Relaxed point defects in Ga3AlN4 (Cm)

Each is one defect in a periodic cell, named by the atoms that it adds and removes. Nearby atoms may have rearranged, and its site needn't be the most stable one. Unless it was free, the lattice is the bulk crystal's, which may come from another functional.

One N vacancy (Al9Ga27N35, charge +3), loosely relaxed in r2SCAN:
71
Lattice="0 -9.4907 0 9.0704 0 4.8358 -8.3997 -4.7454 4.8317" pbc="T T T"
Ga 0.008 -6.317 0.006
Ga 0.009 -3.178 0.005
N -1.46 -9.493 1.28
N -1.458 -6.321 1.279
N -1.457 -3.173 1.278
Ga -1.348 -7.884 2.383
Ga -1.291 -4.747 2.402
Ga -1.347 -1.61 2.383
Ga 1.03 -9.497 2.609
Ga 1.388 -6.32 2.791
Ga -4.416 -4.75 2.815
Ga 1.388 -3.182 2.79
Ga -4.429 -11.071 2.855
Ga -4.429 -7.92 2.855
N -5.418 -12.661 3.357
N -5.421 -9.496 3.362
N 6.227 -9.498 3.357
N 0.398 -7.902 3.356
N -5.419 -6.33 3.356
N 6.23 -6.328 3.355
N 0.41 -4.751 3.358
N 6.23 -3.174 3.355
N 0.398 -1.602 3.355
N -2.711 -11.065 3.729
N -2.712 -7.918 3.729
N 3.113 -6.332 3.706
N -2.703 -4.747 3.726
N 3.113 -3.162 3.705
Ga -2.569 -9.492 4.845
Ga -2.54 -6.338 4.797
Ga 3.251 -4.747 4.85
Ga -2.539 -3.154 4.796
Ga 3.272 -7.617 5.051
Ga 3.273 -1.879 5.052
Al -5.723 -12.644 5.22
Al 0.095 -11.07 5.226
Al -5.717 -9.496 5.232
Al 5.926 -9.496 5.224
Al 0.094 -7.921 5.227
Al -5.724 -6.347 5.219
Al 5.96 -6.307 5.215
Al 0.11 -4.75 5.223
Al 5.96 -3.194 5.215
N -6.645 -11.079 5.72
N -0.82 -9.496 5.718
N -6.645 -7.914 5.719
N 5.004 -7.913 5.726
N -0.818 -6.334 5.719
N -6.642 -4.751 5.708
N 4.996 -4.751 5.718
N -0.817 -3.167 5.72
N 5.005 -1.588 5.727
N -4.038 -12.643 6.108
N 1.778 -11.063 6.12
N -4.037 -9.493 6.115
N 1.777 -7.921 6.121
N -4.04 -6.343 6.109
N 1.788 -4.746 6.117
Ga -3.609 -4.747 6.975
Ga -3.852 -11.059 7.228
Ga -3.852 -7.927 7.228
Ga 1.952 -9.493 7.267
Ga 1.941 -6.301 7.27
Ga 1.941 -3.191 7.271
Ga -1.158 -12.624 7.641
Ga -1.164 -9.496 7.642
Ga -1.158 -6.369 7.639
N 0.535 -12.647 8.566
N 0.54 -9.493 8.561
N 0.535 -6.338 8.565
Ga 0.642 -4.747 9.623

One N vacancy (Al9Ga27N35, charge -3), loosely relaxed in r2SCAN:
71
Lattice="0 -9.4907 0 9.0704 0 4.8358 -8.3997 -4.7454 4.8317" pbc="T T T"
N -1.478 -9.476 1.257
N -1.467 -6.301 1.258
N -1.422 -3.164 1.29
Ga -1.27 -11.037 2.395
Ga -1.333 -7.902 2.371
Ga 4.488 -6.398 2.429
Ga -1.273 -4.74 2.402
Ga 4.499 -3.177 2.412
Ga 4.284 -0.224 2.555
Ga -4.391 -11.083 2.83
Ga 1.624 -9.359 2.845
Ga -4.433 -7.913 2.784
Ga 1.41 -6.344 2.843
Ga -4.421 -4.748 2.81
Ga 1.436 -3.114 2.835
N 0.448 -11.01 3.336
N 6.222 -9.478 3.339
N 0.3 -7.837 3.348
N -5.427 -6.33 3.335
N 6.22 -6.325 3.35
N -5.409 -12.651 3.359
N -5.417 -9.501 3.363
N 0.425 -4.718 3.36
N 6.226 -3.178 3.362
N -2.723 -7.942 3.712
N -2.698 -4.749 3.715
N -2.675 -11.093 3.764
N 3.112 -6.376 3.779
N 3.126 -3.172 3.764
Ga 3.429 -10.825 4.717
Ga -8.393 -11.076 4.829
Ga -2.581 -9.5 4.849
Ga 3.113 -8.183 4.807
Ga -2.571 -6.348 4.803
Ga 3.251 -4.762 4.837
Ga -2.585 -3.193 4.876
Al -5.716 -12.69 5.238
Al 0.15 -11.046 5.195
Al -5.713 -9.503 5.232
Al 5.886 -9.495 5.208
Al 0.091 -7.891 5.217
Al -5.724 -6.329 5.207
Al 5.914 -6.336 5.221
Al 0.115 -4.732 5.225
Al 5.96 -3.176 5.246
N -6.689 -4.757 5.596
N -6.643 -11.084 5.724
N -0.826 -9.486 5.722
N -6.644 -7.92 5.713
N 5.026 -7.892 5.735
N -0.838 -6.302 5.714
N 5.011 -4.748 5.726
N -0.808 -3.147 5.703
N 5.125 -1.631 5.815
N -4.027 -6.435 6.009
N -4.05 -12.733 6.149
N 1.822 -11.06 6.077
N -4.045 -9.541 6.132
N 1.781 -4.731 6.125
N 1.691 -7.864 6.201
Ga 1.964 -12.619 7.205
Ga 1.955 -9.49 7.2
Ga 1.922 -6.304 7.251
Ga -1.198 -12.663 7.63
Ga -1.17 -9.497 7.645
Ga -1.212 -6.313 7.639
N 0.53 -12.627 8.528
N 0.547 -9.498 8.562
N 0.498 -6.326 8.565
Ga 0.646 -14.221 9.641
Ga 0.683 -7.906 9.657

One N vacancy (Al9Ga27N35, charge +1), loosely relaxed in r2SCAN:
71
Lattice="0 -9.4907 0 9.0704 0 4.8358 -8.3997 -4.7454 4.8317" pbc="T T T"
N -1.456 -9.493 1.283
N -1.462 -6.336 1.282
N -1.465 -3.161 1.281
Ga -1.297 -7.911 2.401
Ga -1.306 -4.748 2.396
Ga -1.299 -1.585 2.399
Ga -4.425 -11.076 2.815
Ga 1.373 -9.496 2.793
Ga -4.424 -7.916 2.817
Ga 1.401 -6.321 2.803
Ga -4.42 -4.751 2.813
Ga 1.4 -3.179 2.803
N -5.419 -12.66 3.352
N 0.425 -11.075 3.363
N -5.418 -9.496 3.354
N 6.207 -9.494 3.364
N 0.429 -7.917 3.364
N -5.42 -6.333 3.352
N 6.228 -6.329 3.355
N 0.401 -4.751 3.353
N 6.226 -3.17 3.354
N -2.706 -11.081 3.732
N -2.702 -7.909 3.73
N 3.118 -6.341 3.719
N -2.708 -4.749 3.73
N 3.118 -3.155 3.72
Ga -2.576 -9.494 4.835
Ga 3.25 -7.9 4.843
Ga -2.571 -6.324 4.835
Ga 3.254 -4.748 4.846
Ga -2.572 -3.174 4.836
Ga 9.069 -3.165 4.834
Ga 3.248 -1.588 4.835
Al -5.718 -12.649 5.219
Al 0.101 -11.073 5.23
Al -5.72 -9.495 5.221
Al 5.942 -9.495 5.234
Al 0.101 -7.917 5.231
Al -5.718 -6.341 5.218
Al 5.933 -6.329 5.22
Al 0.107 -4.751 5.223
Al 5.931 -3.171 5.22
N -6.649 -11.076 5.715
N -0.826 -9.496 5.72
N -6.65 -7.914 5.715
N 4.995 -7.924 5.711
N -0.822 -6.333 5.722
N 5.002 -4.751 5.72
N -6.632 -4.749 5.728
N -0.822 -3.168 5.722
N 4.992 -1.576 5.709
N -4.051 -12.662 6.132
N 1.791 -11.061 6.1
N -4.042 -9.493 6.111
N 1.788 -7.925 6.103
N -4.05 -6.325 6.128
N 1.786 -4.748 6.107
Ga -3.868 -11.067 7.229
Ga 1.949 -9.494 7.245
Ga -3.869 -7.918 7.228
Ga 1.951 -6.326 7.228
Ga -3.879 -4.749 7.233
Ga 1.953 -3.171 7.226
Ga -1.178 -12.652 7.645
Ga -1.173 -9.494 7.646
Ga -1.179 -6.337 7.645
N 0.541 -12.656 8.553
N 0.539 -9.492 8.56
N 0.539 -6.327 8.557
Ga 0.671 -11.073 9.666
Ga 0.671 -4.747 9.663

One N vacancy (Al9Ga27N35, charge -1), loosely relaxed in r2SCAN:
71
Lattice="0 -9.4907 0 9.0704 0 4.8358 -8.3997 -4.7454 4.8317" pbc="T T T"
N -1.458 -9.493 1.257
N -1.439 -6.332 1.299
N -1.444 -3.162 1.296
Ga -1.269 -11.05 2.397
Ga 4.249 -9.505 2.368
Ga -1.263 -7.938 2.398
Ga 4.503 -6.354 2.423
Ga -1.267 -4.745 2.403
Ga 4.504 -3.144 2.418
Ga 1.599 -9.508 2.693
Ga -4.399 -11.072 2.824
Ga -4.394 -7.915 2.827
Ga 1.437 -6.367 2.833
Ga -4.421 -4.749 2.797
Ga 1.437 -3.136 2.832
N -5.419 -12.649 3.32
N 0.454 -11.032 3.346
N 6.084 -9.496 3.328
N 0.465 -7.968 3.347
N -5.417 -6.339 3.321
N -5.411 -9.493 3.37
N 6.218 -6.326 3.361
N 0.447 -4.752 3.356
N 6.218 -3.173 3.359
N -2.68 -11.069 3.741
N -2.672 -7.925 3.737
N -2.7 -4.747 3.71
N 3.134 -6.434 3.793
N 3.135 -3.061 3.79
Ga -2.566 -6.327 4.821
Ga 9.065 -6.341 4.836
Ga 3.261 -4.746 4.839
Ga -2.574 -3.173 4.827
Ga 9.064 -3.152 4.835
Ga 3.277 -10.826 4.938
Ga -2.581 -9.494 4.861
Ga 3.282 -8.145 4.955
Al -5.728 -12.653 5.176
Al 0.115 -11.064 5.217
Al -5.723 -9.496 5.235
Al 5.918 -9.492 5.228
Al 0.118 -7.927 5.218
Al -5.726 -6.338 5.176
Al 5.947 -6.329 5.239
Al 0.118 -4.75 5.219
Al 5.942 -3.166 5.235
N -6.684 -4.75 5.543
N -6.65 -11.083 5.715
N -0.829 -9.497 5.73
N -6.651 -7.908 5.715
N -0.821 -6.329 5.702
N 5.017 -4.748 5.715
N -0.825 -3.172 5.703
N 5.077 -7.891 5.776
N 5.068 -1.601 5.767
N -4.054 -12.632 6.067
N -4.057 -9.496 6.147
N -4.046 -6.365 6.056
N 1.788 -4.746 6.11
N 1.747 -11.071 6.159
N 1.742 -7.908 6.167
Ga 1.93 -6.326 7.228
Ga 1.93 -3.166 7.224
Ga 1.933 -9.491 7.264
Ga -1.243 -12.673 7.625
Ga -1.24 -6.318 7.624
Ga -1.177 -9.495 7.652
N 0.484 -12.648 8.527
N 0.487 -6.333 8.53
N 0.526 -9.493 8.589
Ga 0.637 -4.746 9.613

One N vacancy (Al9Ga27N35, charge +2, atomic moments summing to 0.5 μB), relaxed in r2SCAN:
71
Lattice="0 -9.4907 0 9.0704 0 4.8358 -8.3997 -4.7454 4.8317" pbc="T T T"
Ga 0.003 -6.323 0.002
Ga 0.003 -3.171 0.002
N -1.457 -9.493 1.282
N -1.461 -6.329 1.281
N -1.461 -3.168 1.28
Ga -1.324 -7.899 2.39
Ga -1.299 -4.748 2.399
Ga -1.326 -1.597 2.39
Ga 1.2 -9.496 2.702
Ga -4.427 -11.074 2.834
Ga -4.426 -7.917 2.834
Ga 1.395 -6.318 2.797
Ga -4.417 -4.75 2.814
Ga 1.394 -3.183 2.796
N -5.419 -12.66 3.353
N 0.41 -11.086 3.36
N -5.418 -9.496 3.357
N 6.222 -9.496 3.363
N 0.411 -7.907 3.361
N -5.418 -6.332 3.353
N 6.228 -6.33 3.355
N 0.404 -4.751 3.357
N 6.227 -3.171 3.355
N -2.709 -11.074 3.732
N -2.707 -7.913 3.731
N 3.115 -6.334 3.713
N -2.705 -4.747 3.728
N 3.115 -3.16 3.712
Ga -2.572 -9.493 4.839
Ga -2.555 -6.328 4.818
Ga -2.556 -3.167 4.819
Ga 3.263 -7.776 4.934
Ga 3.253 -4.747 4.85
Ga 3.262 -1.716 4.931
Al -5.72 -12.645 5.217
Al 0.097 -11.073 5.231
Al -5.719 -9.496 5.225
Al 5.936 -9.496 5.231
Al 0.096 -7.919 5.231
Al -5.72 -6.346 5.216
Al 5.945 -6.317 5.218
Al 0.11 -4.75 5.225
Al 5.944 -3.183 5.218
N -6.648 -11.078 5.718
N -0.823 -9.496 5.719
N -6.648 -7.913 5.717
N 5.003 -7.918 5.719
N -0.82 -6.333 5.722
N 4.998 -4.75 5.72
N -6.636 -4.75 5.717
N -0.82 -3.168 5.722
N 5.002 -1.582 5.72
N -4.045 -12.652 6.12
N 1.784 -11.061 6.111
N -4.04 -9.493 6.112
N 1.783 -7.924 6.112
N -4.045 -6.334 6.118
N 1.789 -4.748 6.112
Ga -3.754 -4.747 7.118
Ga -3.861 -11.062 7.228
Ga -3.862 -7.923 7.227
Ga 1.949 -6.315 7.245
Ga 1.949 -3.18 7.244
Ga 1.95 -9.493 7.257
Ga -1.168 -12.639 7.643
Ga -1.17 -9.495 7.646
Ga -1.168 -6.352 7.643
N 0.54 -12.652 8.559
N 0.539 -9.493 8.562
N 0.54 -6.333 8.56
Ga 0.655 -4.747 9.643

One N vacancy (Al9Ga27N35, charge -2, atomic moments summing to 0.7 μB), loosely relaxed in r2SCAN:
71
Lattice="0 -9.4907 0 9.0704 0 4.8358 -8.3997 -4.7454 4.8317" pbc="T T T"
N -1.468 -9.486 1.257
N -1.453 -6.315 1.279
N -1.432 -3.164 1.293
Ga -1.267 -11.045 2.397
Ga -1.299 -7.92 2.384
Ga 4.496 -6.373 2.424
Ga -1.271 -4.743 2.404
Ga 4.502 -3.163 2.416
Ga 4.237 -0.118 2.483
Ga -4.394 -11.078 2.828
Ga 1.611 -9.434 2.755
Ga -4.414 -7.912 2.811
Ga 1.426 -6.356 2.839
Ga -4.422 -4.749 2.806
Ga 1.437 -3.128 2.832
N -5.415 -12.649 3.341
N 0.455 -11.02 3.339
N 6.147 -9.485 3.338
N 0.383 -7.907 3.344
N -5.424 -6.334 3.33
N -5.415 -9.497 3.364
N 6.219 -6.324 3.357
N 0.434 -4.737 3.359
N 6.222 -3.178 3.362
N -2.697 -7.93 3.726
N -2.699 -4.749 3.715
N -2.676 -11.082 3.754
N 3.125 -6.393 3.784
N 3.13 -3.132 3.774
Ga -8.398 -11.08 4.831
Ga 3.361 -10.834 4.815
Ga -2.572 -6.336 4.818
Ga 3.257 -4.754 4.839
Ga -2.579 -9.497 4.854
Ga 3.215 -8.149 4.88
Ga -2.581 -3.185 4.854
Al -5.719 -12.673 5.208
Al 0.135 -11.054 5.204
Al -5.717 -9.5 5.231
Al 5.901 -9.491 5.224
Al 0.105 -7.909 5.216
Al -5.727 -6.334 5.193
Al 5.931 -6.331 5.232
Al 0.117 -4.741 5.223
Al 5.952 -3.172 5.242
N -6.691 -4.753 5.564
N -6.645 -11.085 5.719
N -0.826 -9.492 5.726
N -6.648 -7.915 5.712
N -0.83 -6.316 5.709
N 5.015 -4.748 5.725
N -0.815 -3.159 5.703
N 5.049 -7.888 5.761
N 5.1 -1.617 5.795
N -4.04 -6.398 6.039
N -4.052 -12.688 6.116
N 1.796 -11.063 6.105
N -4.049 -9.518 6.135
N 1.785 -4.738 6.119
N 1.722 -7.887 6.177
Ga 1.948 -12.634 7.212
Ga 1.944 -9.492 7.226
Ga 1.925 -6.316 7.238
Ga -1.223 -12.666 7.628
Ga -1.173 -9.496 7.647
Ga -1.232 -6.315 7.634
N 0.507 -12.635 8.525
N 0.489 -6.331 8.545
N 0.539 -9.496 8.572
Ga 0.639 -4.737 9.623
Ga 0.672 -7.903 9.661

One Ga vacancy (Al9Ga26N36, charge -3), loosely relaxed in r2SCAN:
71
Lattice="0 -9.4907 0 9.0704 0 4.8358 -8.3997 -4.7454 4.8317" pbc="T T T"
Ga 0.005 -6.332 0.005
Ga 0.005 -3.157 0.005
Ga 0.06 -9.49 0.058
N -1.481 -9.489 1.265
N -1.468 -6.319 1.267
N -1.468 -3.17 1.267
Ga -1.242 -11.053 2.417
Ga 4.454 -9.491 2.412
Ga -1.244 -7.924 2.418
Ga -1.271 -4.745 2.402
Ga -4.412 -11.07 2.796
Ga -4.413 -7.916 2.796
Ga 1.382 -6.388 2.82
Ga -4.428 -4.747 2.818
Ga 1.381 -3.109 2.819
N -5.402 -12.635 3.327
N -5.424 -9.493 3.347
N 6.229 -9.493 3.347
N -5.403 -6.351 3.327
N 0.426 -4.75 3.348
N 0.322 -7.788 3.403
N 6.219 -6.326 3.359
N 6.22 -3.17 3.359
N 0.321 -1.712 3.404
N -2.718 -11.065 3.726
N -2.719 -7.915 3.726
N 3.12 -6.322 3.728
N -2.7 -4.745 3.725
N 3.12 -3.168 3.727
N 3.225 -9.49 3.791
Ga -2.561 -12.645 4.834
Ga 3.222 -11.036 4.797
Ga -2.566 -9.49 4.829
Ga 3.222 -7.945 4.798
Ga -2.56 -6.336 4.834
Ga 3.242 -4.745 4.824
Al -5.729 -12.685 5.221
Al 0.115 -11.074 5.185
Al -5.719 -9.492 5.222
Al 5.905 -9.493 5.207
Al 0.115 -7.912 5.185
Al -5.729 -6.3 5.221
Al 5.929 -6.332 5.232
Al 0.106 -4.748 5.211
Al 5.928 -3.163 5.232
N -6.589 -4.748 5.519
N -6.638 -11.07 5.704
N -0.828 -9.493 5.734
N -6.638 -7.916 5.704
N 5.008 -7.897 5.726
N -0.829 -6.321 5.748
N 4.997 -4.748 5.718
N -0.83 -3.175 5.749
N 5.008 -1.598 5.725
N -4.031 -12.646 6.099
N 1.778 -11.08 6.123
N -4.038 -9.49 6.111
N 1.778 -7.902 6.123
N -4.031 -6.335 6.099
N 1.784 -4.745 6.117
Ga 1.945 -12.652 7.245
Ga -3.888 -11.081 7.229
Ga 1.943 -9.491 7.217
Ga -3.887 -7.899 7.229
Ga 1.944 -6.33 7.246
Ga -1.176 -9.493 7.645
Ga -1.179 -12.669 7.657
Ga -1.178 -6.317 7.657
N 0.53 -12.65 8.563
N 0.541 -9.49 8.559
N 0.53 -6.331 8.563

One Ga vacancy (Al9Ga26N36, charge -2, atomic moments summing to 0.7 μB), loosely relaxed in r2SCAN:
71
Lattice="0 -9.4907 0 9.0704 0 4.8358 -8.3997 -4.7454 4.8317" pbc="T T T"
Ga 0.065 -9.491 0.044
N -1.474 -9.493 1.265
N -1.463 -6.324 1.271
N -1.467 -3.171 1.267
Ga 4.442 -9.489 2.403
Ga -1.265 -7.928 2.399
Ga -1.285 -4.746 2.397
Ga -1.273 -1.569 2.398
Ga -4.413 -11.071 2.796
Ga -4.411 -7.914 2.797
Ga 1.416 -6.367 2.8
Ga -4.428 -4.747 2.817
Ga 1.41 -3.13 2.797
N -5.402 -12.637 3.33
N -5.416 -9.492 3.345
N 6.214 -9.493 3.343
N -5.4 -6.349 3.33
N 0.417 -4.751 3.349
N 0.325 -7.765 3.409
N 6.222 -6.324 3.358
N 6.221 -3.17 3.355
N 0.31 -1.742 3.406
N -2.713 -11.068 3.726
N -2.706 -7.912 3.724
N 3.125 -6.319 3.73
N -2.701 -4.744 3.725
N 3.12 -3.167 3.727
N 3.198 -9.485 3.794
Ga -2.569 -12.649 4.835
Ga -8.393 -11.078 4.831
Ga 3.222 -11.044 4.807
Ga -2.568 -9.49 4.828
Ga -8.395 -7.902 4.83
Ga 3.227 -7.932 4.811
Ga -2.567 -6.33 4.835
Ga 3.247 -4.743 4.831
Al -5.73 -12.687 5.22
Al 0.114 -11.074 5.22
Al -5.712 -9.492 5.214
Al 5.908 -9.493 5.206
Al 0.117 -7.913 5.224
Al -5.73 -6.297 5.22
Al 5.93 -6.331 5.229
Al 0.107 -4.748 5.221
Al 5.927 -3.164 5.226
N -6.597 -4.748 5.546
N -6.636 -11.069 5.701
N -0.826 -9.493 5.73
N -6.638 -7.917 5.699
N 5.008 -7.901 5.721
N -0.828 -6.323 5.74
N 5.001 -4.748 5.719
N -0.83 -3.174 5.741
N 5.003 -1.595 5.718
N -4.035 -12.645 6.101
N 1.78 -11.079 6.126
N -4.035 -9.49 6.11
N 1.783 -7.901 6.129
N -4.034 -6.334 6.1
N 1.786 -4.745 6.117
Ga 1.947 -12.654 7.249
Ga -3.881 -11.079 7.228
Ga 1.95 -9.491 7.225
Ga -3.883 -7.9 7.227
Ga 1.948 -6.325 7.25
Ga -1.174 -9.492 7.649
Ga -1.183 -12.668 7.658
Ga -1.184 -6.317 7.656
N 0.527 -12.651 8.561
N 0.543 -9.49 8.559
N 0.526 -6.33 8.559

One Al vacancy (Al8Ga27N36, charge -3), relaxed in r2SCAN:
71
Lattice="0 -9.4907 0 9.0704 0 4.8358 -8.3997 -4.7454 4.8317" pbc="T T T"
Ga 0.003 -6.329 0.007
Ga 0.003 -3.16 0.006
N -1.46 -9.491 1.278
N -1.473 -6.341 1.271
N -1.473 -3.149 1.271
Ga -1.295 -7.903 2.403
Ga -1.274 -4.745 2.426
Ga -1.296 -1.588 2.403
Ga -4.424 -11.077 2.819
Ga 1.4 -9.492 2.812
Ga -4.423 -7.91 2.82
Ga 1.387 -6.295 2.823
Ga -4.452 -4.748 2.798
Ga 1.385 -3.199 2.823
N 0.436 -4.748 3.136
N 0.412 -11.07 3.348
N -5.427 -9.493 3.349
N 0.412 -7.916 3.348
N -5.411 -12.639 3.367
N 6.218 -9.495 3.371
N -5.41 -6.349 3.367
N 6.21 -6.319 3.384
N 6.209 -3.18 3.384
N -2.715 -11.064 3.709
N 3.117 -9.491 3.732
N -2.713 -7.916 3.711
N 3.124 -6.332 3.719
N -2.728 -4.744 3.716
N 3.123 -3.161 3.719
Ga -2.542 -9.491 4.831
Ga 3.243 -7.899 4.834
Ga -2.524 -6.311 4.85
Ga -2.525 -3.176 4.85
Ga 3.241 -1.593 4.834
Ga 3.22 -4.747 4.85
Al -5.71 -12.657 5.214
Al 0.093 -11.108 5.233
Al -5.721 -9.492 5.222
Al 5.932 -9.494 5.225
Al 0.094 -7.881 5.232
Al -5.71 -6.328 5.215
Al 5.929 -6.322 5.231
Al 5.929 -3.174 5.231
N -6.63 -11.089 5.687
N -0.797 -9.495 5.708
N -6.63 -7.896 5.688
N 4.996 -7.916 5.722
N -6.649 -4.747 5.711
N 5.026 -4.749 5.72
N 4.995 -1.582 5.721
N -0.934 -12.477 5.781
N -0.936 -6.516 5.782
N -4.055 -12.662 6.114
N 1.79 -11.067 6.113
N -4.031 -9.491 6.103
N 1.79 -7.915 6.113
N -4.054 -6.32 6.114
N 1.971 -4.745 6.206
Ga -3.868 -11.081 7.227
Ga 1.937 -9.491 7.224
Ga -3.869 -7.902 7.228
Ga 1.928 -6.295 7.204
Ga -3.871 -4.745 7.228
Ga 1.928 -3.195 7.205
Ga -1.171 -12.659 7.602
Ga -1.189 -9.494 7.626
Ga -1.172 -6.33 7.603
N 0.534 -12.65 8.566
N 0.533 -9.49 8.56
N 0.534 -6.33 8.565
Ga 0.669 -4.745 9.651

One Al vacancy (Al8Ga27N36, charge -2, atomic moments summing to 0.7 μB), relaxed in r2SCAN:
71
Lattice="0 -9.4907 0 9.0704 0 4.8358 -8.3997 -4.7454 4.8317" pbc="T T T"
Ga 0.003 -6.326 0.009
Ga 0.003 -3.163 0.009
N -1.457 -9.491 1.276
N -1.477 -6.34 1.269
N -1.476 -3.152 1.27
Ga -1.295 -7.904 2.396
Ga -1.284 -4.746 2.411
Ga -1.296 -1.587 2.398
Ga -4.422 -11.076 2.816
Ga 1.408 -9.494 2.806
Ga -4.422 -7.913 2.816
Ga 1.388 -6.302 2.822
Ga -4.455 -4.748 2.795
Ga 1.385 -3.197 2.825
N 0.422 -4.753 3.151
N 0.413 -11.069 3.345
N 0.414 -7.92 3.343
N -5.41 -12.639 3.364
N -5.423 -9.494 3.352
N 6.224 -9.493 3.364
N -5.41 -6.349 3.365
N 6.211 -6.319 3.373
N 6.211 -3.176 3.372
N -2.71 -11.067 3.713
N 3.12 -9.491 3.73
N -2.709 -7.918 3.711
N 3.119 -6.331 3.721
N -2.724 -4.746 3.716
N 3.118 -3.162 3.722
Ga -2.556 -9.492 4.828
Ga 3.249 -7.901 4.833
Ga -2.551 -6.317 4.832
Ga 3.211 -4.747 4.847
Ga -2.546 -3.177 4.834
Ga 3.247 -1.59 4.833
Al -5.708 -12.656 5.214
Al 0.122 -11.087 5.219
Al -5.721 -9.493 5.224
Al 5.935 -9.493 5.226
Al 0.125 -7.902 5.216
Al -5.71 -6.33 5.216
Al 5.924 -6.323 5.228
Al 5.924 -3.17 5.229
N -6.632 -11.089 5.694
N -0.813 -9.493 5.716
N -6.634 -7.898 5.698
N 4.998 -7.916 5.72
N -6.644 -4.748 5.71
N 5.015 -4.747 5.715
N 4.997 -1.579 5.72
N -0.936 -12.456 5.786
N -0.941 -6.536 5.783
N -4.046 -12.66 6.112
N 1.794 -11.064 6.115
N -4.034 -9.491 6.103
N 1.795 -7.915 6.115
N -4.047 -6.323 6.113
N 1.947 -4.742 6.209
Ga -3.876 -11.077 7.227
Ga 1.944 -9.491 7.232
Ga -3.879 -7.906 7.229
Ga 1.934 -6.302 7.213
Ga -3.872 -4.745 7.227
Ga 1.933 -3.185 7.214
Ga -1.169 -12.655 7.634
Ga -1.184 -9.493 7.639
Ga -1.169 -6.327 7.635
N 0.539 -12.648 8.568
N 0.535 -9.49 8.561
N 0.539 -6.331 8.567
Ga 0.676 -4.744 9.654

One interstitial N atom (Al9Ga27N37, charge +1, atomic moments summing to 1.5 μB), loosely relaxed in r2SCAN:
73
Lattice="0 -9.4907 0 9.0704 0 4.8358 -8.3997 -4.7454 4.8317" pbc="T T T"
N -1.468 -9.49 1.256
N -1.45 -6.325 1.252
N -1.469 -3.161 1.257
Ga -1.298 -7.902 2.367
Ga -1.298 -4.748 2.368
Ga -1.294 -1.58 2.372
Ga 1.429 -9.518 2.738
Ga 1.427 -3.135 2.738
Ga -4.404 -11.07 2.804
Ga -4.459 -7.921 2.761
Ga 1.42 -6.328 2.757
Ga -4.459 -4.732 2.763
N -5.407 -12.642 3.336
N -5.409 -9.501 3.336
N 0.44 -7.941 3.254
N -5.434 -6.327 3.325
N 0.441 -4.714 3.254
N 0.413 -1.581 3.321
N 6.177 -9.445 3.388
N 6.176 -3.214 3.39
N -2.687 -11.07 3.712
N 3.108 -9.49 3.707
N -2.728 -7.914 3.68
N 3.122 -6.324 3.696
N -2.726 -4.738 3.682
N 3.107 -3.159 3.707
Ga -2.913 -6.326 4.702
Ga -2.569 -9.479 4.804
Ga 3.292 -7.904 4.791
Ga 3.292 -4.743 4.79
Ga -2.57 -3.17 4.805
Ga 3.25 -1.579 4.814
Al 0.305 -8.096 5.093
Al 0.305 -4.555 5.092
Al -5.709 -12.651 5.194
Al 0.112 -11.072 5.191
Al -5.709 -9.492 5.194
Al -5.799 -6.327 5.177
Al 5.948 -6.327 5.194
Al 5.91 -9.469 5.25
Al 5.909 -3.184 5.251
N -0.282 -6.324 5.394
N -6.636 -11.072 5.673
N -0.806 -9.479 5.683
N -6.666 -7.918 5.659
N 5.006 -7.891 5.702
N 5.007 -4.764 5.704
N -6.665 -4.736 5.658
N -0.807 -3.174 5.683
N 4.998 -1.581 5.71
N -1.443 -6.341 5.991
N -4.03 -12.658 6.085
N 1.781 -11.068 6.087
N -4.029 -9.482 6.084
N 1.859 -7.942 6.099
N -4.178 -6.324 6.119
N 1.86 -4.704 6.098
Ga 1.971 -12.625 7.228
Ga -3.869 -11.07 7.198
Ga 1.968 -9.511 7.229
Ga -3.901 -7.91 7.21
Ga 1.923 -6.322 7.179
Ga -3.9 -4.74 7.209
Ga -1.171 -12.658 7.619
Ga -1.172 -9.49 7.619
Ga -1.293 -6.329 7.928
N -2.165 -11.074 8.15
N 0.539 -12.649 8.524
N 0.538 -9.491 8.525
N 0.517 -6.325 8.527
Ga 0.66 -14.213 9.639
Ga 0.679 -11.071 9.638
Ga 0.659 -7.927 9.64

One interstitial N atom (Al9Ga27N37, charge +3), loosely relaxed in r2SCAN:
73
Lattice="0 -9.4907 0 9.0704 0 4.8358 -8.3997 -4.7454 4.8317" pbc="T T T"
N -1.429 -6.329 1.286
N -1.429 -3.141 1.284
N -1.192 -9.479 1.413
Ga -1.275 -4.734 2.409
Ga -1.199 -7.587 2.655
Ga -1.194 -1.888 2.655
Ga -4.405 -11.06 2.813
Ga 1.475 -9.478 2.845
Ga -4.41 -7.893 2.811
Ga 1.462 -6.271 2.801
Ga -4.393 -4.731 2.819
Ga 1.464 -3.199 2.799
N -5.392 -12.641 3.361
N 0.502 -11.069 3.405
N -5.373 -9.479 3.358
N 0.499 -7.89 3.405
N -5.393 -6.312 3.361
N 6.269 -6.326 3.374
N 0.421 -4.734 3.358
N 6.271 -3.149 3.374
N -2.675 -11.06 3.733
N -2.683 -7.898 3.732
N 3.145 -6.285 3.716
N -2.676 -4.732 3.734
N 3.148 -3.183 3.716
N 3.294 -9.479 3.816
Ga -8.344 -11.053 4.842
Al 5.195 -9.481 4.828
Ga -8.341 -7.909 4.84
Ga 3.159 -7.788 4.849
Ga 3.16 -1.681 4.85
Ga -2.545 -12.66 4.863
Ga -2.53 -9.478 4.859
Ga -2.544 -6.298 4.861
Ga 3.296 -4.734 4.856
Al -5.657 -12.598 5.219
Al -5.665 -9.48 5.225
Al -5.654 -6.361 5.221
Al 5.945 -6.312 5.227
Al 0.145 -4.734 5.236
Al 5.945 -3.158 5.226
Al 0.127 -11.057 5.289
Al 0.128 -7.9 5.287
N -6.609 -11.055 5.725
N -0.795 -9.479 5.738
N 6.868 -9.486 5.724
N -6.607 -7.906 5.723
N 4.938 -7.85 5.712
N -0.795 -6.315 5.726
N 5.038 -4.736 5.735
N -0.795 -3.155 5.727
N 4.938 -1.623 5.713
N -6.543 -4.735 5.757
N -4.008 -12.614 6.107
N 1.791 -11.054 6.148
N -3.993 -9.481 6.116
N 1.791 -7.902 6.15
N -4.004 -6.347 6.108
N 1.824 -4.732 6.126
Ga -3.872 -4.735 7.088
Ga -3.825 -11.046 7.245
Ga -3.821 -7.915 7.244
Ga 1.996 -6.32 7.223
Ga 1.996 -3.143 7.223
Ga 1.985 -9.477 7.268
Ga -1.154 -12.642 7.647
Ga -1.155 -6.322 7.646
Ga -1.144 -9.483 7.666
N -2.183 -4.737 8.106
N 0.571 -12.646 8.575
N 0.569 -9.481 8.581
N 0.569 -6.318 8.573
Ga 1.038 -4.738 9.434
